Relaxed surfaces of TaB (Cmcm)

Miller indices refer to the conventional cell with roughly a = 3.3 Å, b = 8.7 Å, c = 3.2 Å. A slab's termination, or an adsorbate's site, needn't be the most stable one. Unless it was free, the lattice is the bulk crystal's, which may come from another functional.

A (261) slab (20 B and 20 Ta atoms), relaxed in r2SCAN:
40
Lattice="6.5586 0 0 2.4578 6.6713 0 0 0 24.3839" pbc="T T F"
Ta 4.938 0.507 7.563
B 6.634 2.034 7.628
B 0.707 0.438 7.819
Ta 2.464 2.035 7.801
Ta 4.899 3.379 8.499
B 6.707 5.102 8.51
B 7.311 3.373 8.584
Ta 2.457 5.026 8.717
Ta 4.908 6.376 9.394
B 4.153 1.395 9.518
B 7.331 6.307 9.759
Ta 6.546 1.327 9.851
Ta 2.444 2.699 10.517
B 4.168 4.381 10.523
B 4.839 2.645 10.767
Ta 6.579 4.279 10.76
Ta 2.451 5.677 11.548
B 1.717 0.674 11.555
Ta 4.115 0.592 11.787
B 4.859 5.612 11.754
Ta 6.557 2.009 12.596
B 1.713 3.66 12.63
B 2.396 1.926 12.829
Ta 4.12 3.595 12.836
Ta 6.551 4.993 13.624
B 8.291 6.627 13.616
B 2.403 4.891 13.861
Ta 4.127 6.573 13.867
Ta 4.126 1.274 14.533
B 5.799 2.965 14.625
B 6.519 1.206 14.866
Ta 1.664 2.896 14.99
Ta 4.114 4.245 15.667
B 5.819 5.899 15.8
B 6.423 4.17 15.874
Ta 8.232 5.893 15.885
Ta 1.65 0.566 16.583
B 3.407 2.163 16.565
B 4.038 0.566 16.755
Ta 5.735 2.094 16.821

A (241) slab (18 B and 18 Ta atoms), relaxed in r2SCAN:
36
Lattice="5.61 0 0 -2.5895 6.6213 0 0 0 24.9711" pbc="T T F"
Ta 0.519 0.979 7.582
B 3.38 5.262 7.793
B 1.823 6.03 7.82
Ta 1.537 3.742 7.946
Ta -1.272 3.268 8.628
B 4.17 0.898 8.737
B 2.508 1.732 8.739
Ta -0.254 5.939 9.003
Ta 2.596 5.585 9.961
B 2.429 3.208 10.061
B 0.728 4.038 10.085
Ta 0.583 1.659 10.252
Ta 3.4 1.264 11.051
B 0.637 5.519 11.254
B -1.026 6.357 11.284
Ta -1.206 3.961 11.471
Ta 1.635 3.584 12.278
B 1.476 1.211 12.475
B -0.224 2.044 12.496
Ta 2.637 6.292 12.693
Ta -0.131 5.914 13.5
B -0.311 3.519 13.687
B 3.635 4.357 13.717
Ta 3.462 1.991 13.92
Ta 0.669 1.595 14.719
B 4.433 0.046 14.91
B -2.066 5.838 14.886
Ta 1.677 4.291 15.01
Ta -1.084 3.936 15.968
B 4.354 1.523 16.232
B 2.692 2.357 16.235
Ta -0.065 6.608 16.343
Ta 2.735 6.133 17.025
B 2.449 3.845 17.151
B 0.893 4.613 17.178
Ta 0.733 2.276 17.389

A (112) slab (16 B and 16 Ta atoms), relaxed in r2SCAN:
32
Lattice="4.6392 0 0 -2.3226 6.8971 0 0 0 25.7124" pbc="T T F"
Ta -1.164 6.861 7.583
B 1.329 6.134 7.917
B 1.131 2.192 8.095
Ta 3.452 1.444 8.487
Ta 2.276 4.15 8.825
B 0.084 3.309 9.152
B 2.23 6.464 9.483
Ta -0.03 5.64 9.789
Ta 1.178 1.401 10.294
B 3.564 0.61 10.683
B 1.066 3.72 10.823
Ta 3.463 2.931 11.229
Ta 2.331 5.57 11.659
B 0.093 4.769 12.047
B -0.101 0.999 12.253
Ta 2.296 0.185 12.644
Ta 1.185 2.858 13.069
B 3.581 2.044 13.46
B 1.065 5.171 13.666
Ta -1.173 4.371 14.053
Ta 0.018 0.112 14.483
B 0.092 6.22 14.889
B -0.083 2.433 15.029
Ta 2.303 1.642 15.419
Ta 1.188 4.301 15.923
B -1.071 3.477 16.23
B 1.074 6.632 16.56
Ta -1.118 5.791 16.887
Ta 0.029 1.6 17.225
B 2.35 0.851 17.617
B -0.171 3.806 17.795
Ta 2.322 3.08 18.13

A (172) slab (22 B and 22 Ta atoms), relaxed in r2SCAN:
44
Lattice="7.2777 0 0 3.0628 6.5997 0 0 0 24.3918" pbc="T T F"
Ta 7.783 3.957 7.622
Ta 4.906 4.494 7.633
B 1.876 0.288 7.695
B 7.943 1.629 7.703
Ta 5.682 1.811 8.43
B 2.688 4.634 8.433
Ta 2.72 2.259 8.486
B 8.721 5.937 8.606
Ta 6.496 6.151 9.281
Ta 0.477 0.006 9.385
B 7.803 2.411 9.38
B 6.466 3.765 9.463
B 5.565 0.172 10.254
Ta 4.248 3.928 10.298
B 4.261 1.54 10.357
Ta 8.645 4.376 10.388
Ta 2.036 1.693 11.236
B 6.415 4.559 11.181
Ta 6.423 2.152 11.267
B 5.106 5.912 11.323
B 4.2 2.317 12.117
Ta 2.881 6.06 12.194
Ta 7.28 6.532 12.198
B 2.899 3.676 12.275
B 1.992 0.081 13.069
Ta 7.953 3.841 13.125
B 0.683 1.434 13.211
Ta 5.062 4.3 13.156
Ta 5.731 1.617 14.003
B 2.838 4.453 14.034
Ta 2.851 2.065 14.094
B 8.811 5.821 14.138
B 7.91 2.229 14.929
B 6.573 3.583 15.012
Ta 6.621 5.987 15.007
Ta 3.665 6.442 15.11
B 5.655 0.056 15.786
Ta 4.379 3.734 15.906
B 4.41 1.359 15.959
Ta 8.694 4.182 15.961
B 6.433 4.365 16.688
B 5.223 5.705 16.697
Ta 2.192 1.499 16.759
Ta 6.594 2.036 16.77
